Relaxed crystal structures

LiMgCo2P2 (P-3m1), relaxed in PBE:
{"group": "P-3m1", "cell": {"a": 3.837, "c": 6.026}, "sites": [["Li", "1a", 0, 0, 0], ["Mg", "1b", 0, 0, 0.5], ["Co", "2d", "1/3", "2/3", 0.1462], ["P", "2d", "1/3", "2/3", 0.7768]]}

LiNiSi (P-3m1), relaxed in PBE:
{"group": "P-3m1", "cell": {"a": 4.052, "c": 4.817}, "sites": [["Li", "1a", 0, 0, 0], ["Li", "1b", 0, 0, 0.5], ["Ni", "2d", "1/3", "2/3", 0.2035], ["Si", "2d", "1/3", "2/3", 0.702]]}

Li2Ni2IrSi (P-3m1), relaxed in PBE:
{"group": "P-3m1", "cell": {"a": 3.997, "c": 4.857}, "sites": [["Ir", "1a", 0, 0, 0], ["Si", "1b", 0, 0, 0.5], ["Li", "2d", "1/3", "2/3", 0.168], ["Ni", "2d", "1/3", "2/3", 0.6592]]}
